Relaxed structures: Cmcm InI(010) on Fm-3m BaF2(110)

6 cells of InI(010) on 5 of BaF2(110), with [10-2] along [1-11]; the film is strained by +1.2% and −3.5% in the plane and +0.9% along its normal. The learned potential PET-MAD placed the film on the substrate, for up to three pairs of terminations. DFT then relaxed up to 6 Å on each side of the interface, with the rest of the substrate held and the rest of the film rigid, and the same atoms of each slab alone.

The interface (45 Ba, 90 F, 48 I and 48 In atoms), relaxed in r2SCAN+rVV10:
231
Lattice="-8.7048 6.1552 0 -4.3524 -12.3104 0 0 0 57.6" pbc="T T F"
F -10.88 -7.58 7.195
F -6.527 -7.58 7.195
F -10.881 -4.731 7.205
F -6.528 -4.731 7.205
F -2.176 -4.731 7.205
F -10.88 -1.425 7.195
F -6.528 -1.425 7.195
F -2.175 -1.425 7.195
F -6.528 1.424 7.205
F -2.176 1.424 7.205
Ba -8.706 -6.155 7.283
Ba -4.354 -6.155 7.283
Ba -8.706 0 7.283
Ba -4.354 0 7.283
Ba -0.001 0 7.283
F -4.352 -10.782 9.34
Ba -6.531 -9.231 9.26
F -8.706 -7.682 9.339
F -4.354 -7.682 9.339
F -8.705 -4.627 9.34
F -4.352 -4.627 9.34
Ba -10.884 -3.076 9.26
Ba -6.531 -3.076 9.26
Ba -2.179 -3.076 9.26
F -8.706 -1.526 9.339
F -4.354 -1.527 9.339
F -8.705 1.529 9.34
F -4.352 1.529 9.34
Ba -6.531 3.079 9.26
F -8.706 4.629 9.339
F -6.53 -10.765 11.502
F -6.528 -7.7 11.502
Ba -8.707 -6.155 11.534
Ba -4.354 -6.155 11.534
F -10.882 -4.61 11.502
F -6.53 -4.61 11.502
F -2.177 -4.61 11.502
F -10.88 -1.545 11.502
F -6.528 -1.545 11.502
F -2.176 -1.545 11.502
Ba -8.707 0.001 11.534
Ba -4.354 0.001 11.534
Ba -0.002 0.001 11.534
F -6.53 1.545 11.502
F -6.528 4.61 11.502
F -4.352 -10.772 13.7
Ba -6.529 -9.233 13.7
F -8.705 -7.694 13.7
F -4.352 -7.694 13.7
F -8.705 -4.616 13.7
F -4.352 -4.616 13.7
Ba -10.881 -3.078 13.7
Ba -6.529 -3.078 13.7
Ba -2.176 -3.078 13.7
F -8.705 -1.539 13.7
F -4.352 -1.539 13.7
F -8.705 1.539 13.7
F -4.352 1.539 13.7
Ba -6.529 3.078 13.7
F -8.705 4.616 13.7
F -6.529 -7.694 15.876
Ba -8.705 -6.155 15.876
Ba -4.352 -6.155 15.876
F -10.881 -4.616 15.876
F -6.529 -4.616 15.876
F -2.176 -4.616 15.876
F -10.881 -1.539 15.876
F -6.529 -1.539 15.876
F -2.176 -1.539 15.876
Ba -8.705 0 15.876
Ba -4.352 0 15.876
Ba 0 0 15.876
F -6.529 1.539 15.876
F -2.176 1.539 15.876
F -6.529 4.616 15.876
F -4.352 -10.772 18.053
Ba -6.529 -9.233 18.053
F -8.705 -7.694 18.053
F -4.352 -7.694 18.053
F -8.705 -4.616 18.053
F -4.352 -4.616 18.053
Ba -10.881 -3.078 18.053
Ba -6.529 -3.078 18.053
Ba -2.176 -3.078 18.053
F -8.705 -1.539 18.053
F -4.352 -1.539 18.053
F -8.705 1.539 18.053
F -4.352 1.539 18.053
Ba -6.529 3.078 18.053
F -8.705 4.616 18.053
F -6.519 -7.706 20.243
Ba -8.696 -6.168 20.232
Ba -4.358 -6.162 20.224
F -10.874 -4.617 20.233
F -6.526 -4.616 20.247
F -2.18 -4.615 20.236
F -10.874 -1.54 20.236
F -6.528 -1.54 20.248
F -2.182 -1.54 20.236
Ba -8.697 0.006 20.226
Ba -4.359 0.011 20.234
Ba 0.001 -0.001 20.22
F -6.536 1.549 20.243
F -2.17 1.534 20.24
F -6.533 4.619 20.239
F -4.302 -10.782 22.42
F -8.688 -7.68 22.416
F -4.306 -7.694 22.421
F -8.717 -4.626 22.429
F -4.322 -4.644 22.421
Ba -10.86 -3.083 22.41
Ba -2.192 -3.074 22.411
F -8.728 -1.513 22.427
F -4.333 -1.529 22.438
F -8.751 1.532 22.428
F -4.363 1.519 22.422
F -8.75 4.623 22.419
Ba -6.53 -9.252 22.475
Ba -6.526 -3.078 22.473
Ba -6.523 3.091 22.474
F -10.862 -7.503 24.443
F -2.186 1.339 24.443
F -6.551 1.419 24.444
F -6.5 -7.583 24.453
Ba -4.364 -6.171 24.52
Ba -8.632 -6.136 24.546
F -6.476 -4.705 24.49
F -6.572 -1.458 24.501
Ba -8.687 0.008 24.532
Ba -8.699 6.151 24.507
F -2.198 -4.583 24.638
F -10.859 -1.584 24.638
Ba -4.418 -0.022 24.557
F -10.873 -4.556 24.688
F -2.166 -1.612 24.703
In -11.551 -3.092 26.491
In -1.461 -3.101 26.468
In -9.991 -7.566 27.638
In -5.536 -5.049 27.747
In -7.466 -1.298 27.699
In -2.922 1.2 27.667
I -8.794 -4.278 27.922
I -4.215 -2.05 27.902
I -10.836 -0.037 27.924
I -6.461 -8.154 28.119
I -6.491 1.802 28.093
I -8.623 6.09 28.078
I -11.918 -3.153 30.632
I -9.733 3.015 30.598
I -9.772 -7.338 30.749
I -5.409 -5.101 30.792
I -7.555 -1.231 30.77
I -3.174 0.997 30.763
In -10.814 -0.076 31.201
In -6.319 -8.261 31.319
In -6.63 1.924 31.3
In -8.638 6.072 31.349
In -8.901 -4.231 31.37
In -4.05 -2.097 31.369
In -5.383 -10.346 33.829
In -7.559 -6.243 33.829
In -3.207 -4.191 33.829
In -9.735 -2.139 33.829
In -5.383 -0.088 33.829
In -7.559 4.016 33.829
I -4.295 -7.269 34.46
I -10.823 -5.217 34.46
I -6.471 -3.166 34.46
I -2.119 -1.114 34.46
I -8.647 0.938 34.46
I -4.295 2.99 34.46
I -5.384 -10.348 37.064
I -7.56 -6.244 37.064
I -3.208 -4.192 37.064
I -9.736 -2.141 37.064
I -5.384 -0.089 37.064
I -7.56 4.015 37.064
In -4.293 -7.273 37.695
In -10.822 -5.221 37.695
In -6.469 -3.169 37.695
In -2.117 -1.118 37.695
In -8.646 0.934 37.695
In -4.293 2.986 37.695
In -9.735 -7.269 40.202
In -5.383 -5.217 40.202
In -11.912 -3.165 40.202
In -7.559 -1.113 40.202
In -3.207 0.938 40.202
In -9.735 2.99 40.202
I -6.471 -8.295 40.833
I -8.647 -4.191 40.833
I -4.295 -2.14 40.833
I -10.823 -0.088 40.833
I -6.471 1.964 40.833
I -8.647 6.067 40.833
I -9.736 -7.27 43.437
I -5.384 -5.218 43.437
I -11.913 -3.167 43.437
I -7.56 -1.115 43.437
I -3.208 0.937 43.437
I -9.736 2.989 43.437
In -6.469 -8.299 44.067
In -8.646 -4.195 44.067
In -4.293 -2.143 44.067
In -10.822 -0.092 44.067
In -6.469 1.96 44.067
In -8.646 6.064 44.067
In -5.401 -10.353 46.549
In -7.578 -6.25 46.549
In -3.225 -4.198 46.549
In -9.754 -2.146 46.549
In -5.401 -0.094 46.549
In -7.578 4.009 46.549
I -4.297 -7.269 47.187
I -10.825 -5.218 47.187
I -6.473 -3.166 47.187
I -2.121 -1.114 47.187
I -8.649 0.938 47.187
I -4.297 2.989 47.187
I -5.387 -10.35 49.778
I -7.563 -6.247 49.778
I -3.211 -4.195 49.778
I -9.739 -2.143 49.778
I -5.387 -0.091 49.778
I -7.563 4.012 49.778
In -4.297 -7.278 50.421
In -10.825 -5.226 50.421
In -6.473 -3.174 50.421
In -2.121 -1.123 50.421
In -8.649 0.929 50.421
In -4.297 2.981 50.421

The strained slab of Cmcm InI(010) alone (48 I and 48 In atoms), relaxed in r2SCAN+rVV10:
96
Lattice="-8.7048 6.1552 0 -4.3524 -12.3104 0 0 0 36" pbc="T T F"
In -9.734 -7.284 6.534
In -5.378 -5.23 6.532
In -11.913 -3.183 6.532
In -7.553 -1.129 6.529
In -3.202 0.926 6.529
In -9.73 2.973 6.524
I -6.471 -8.297 7.168
I -8.644 -4.196 7.17
I -4.294 -2.146 7.167
I -10.822 -0.097 7.168
I -6.473 1.956 7.17
I -8.647 6.064 7.172
I -9.73 -7.271 9.764
I -5.382 -5.221 9.763
I -11.908 -3.169 9.762
I -7.558 -1.114 9.759
I -3.2 0.931 9.759
I -9.729 2.988 9.757
In -6.468 -8.3 10.398
In -8.644 -4.196 10.401
In -4.292 -2.146 10.399
In -10.822 -0.092 10.399
In -6.466 1.961 10.4
In -8.642 6.063 10.401
In -5.379 -10.357 12.884
In -7.555 -6.254 12.884
In -3.203 -4.202 12.884
In -9.732 -2.15 12.884
In -5.379 -0.099 12.884
In -7.555 4.005 12.884
I -4.291 -7.28 13.516
I -10.82 -5.228 13.516
I -6.467 -3.177 13.516
I -2.115 -1.125 13.516
I -8.643 0.927 13.516
I -4.291 2.979 13.516
I -5.38 -10.359 16.12
I -7.556 -6.255 16.12
I -3.204 -4.203 16.12
I -9.733 -2.152 16.12
I -5.38 -0.1 16.12
I -7.556 4.003 16.12
In -4.289 -7.284 16.75
In -10.818 -5.232 16.75
In -6.466 -3.18 16.75
In -2.113 -1.129 16.75
In -8.642 0.923 16.75
In -4.289 2.975 16.75
In -9.732 -7.28 19.257
In -5.379 -5.228 19.257
In -11.908 -3.176 19.257
In -7.555 -1.124 19.257
In -3.203 0.927 19.257
In -9.732 2.979 19.257
I -6.467 -8.306 19.888
I -8.643 -4.202 19.888
I -4.291 -2.151 19.888
I -10.82 -0.099 19.888
I -6.467 1.953 19.888
I -8.643 6.056 19.888
I -9.733 -7.281 22.492
I -5.38 -5.229 22.492
I -11.909 -3.178 22.492
I -7.556 -1.126 22.492
I -3.204 0.926 22.492
I -9.733 2.978 22.492
In -6.466 -8.31 23.123
In -8.642 -4.206 23.123
In -4.289 -2.155 23.123
In -10.818 -0.103 23.123
In -6.466 1.949 23.123
In -8.642 6.053 23.123
In -5.398 -10.364 25.604
In -7.574 -6.261 25.604
In -3.221 -4.209 25.604
In -9.75 -2.157 25.604
In -5.398 -0.105 25.604
In -7.574 3.998 25.604
I -4.293 -7.28 26.242
I -10.822 -5.229 26.242
I -6.469 -3.177 26.242
I -2.117 -1.125 26.242
I -8.645 0.927 26.242
I -4.293 2.978 26.242
I -5.383 -10.361 28.833
I -7.559 -6.258 28.833
I -3.207 -4.206 28.833
I -9.736 -2.154 28.833
I -5.383 -0.102 28.833
I -7.559 4.001 28.833
In -4.293 -7.289 29.476
In -10.822 -5.237 29.476
In -6.469 -3.185 29.476
In -2.117 -1.133 29.476
In -8.645 0.918 29.476
In -4.293 2.97 29.476
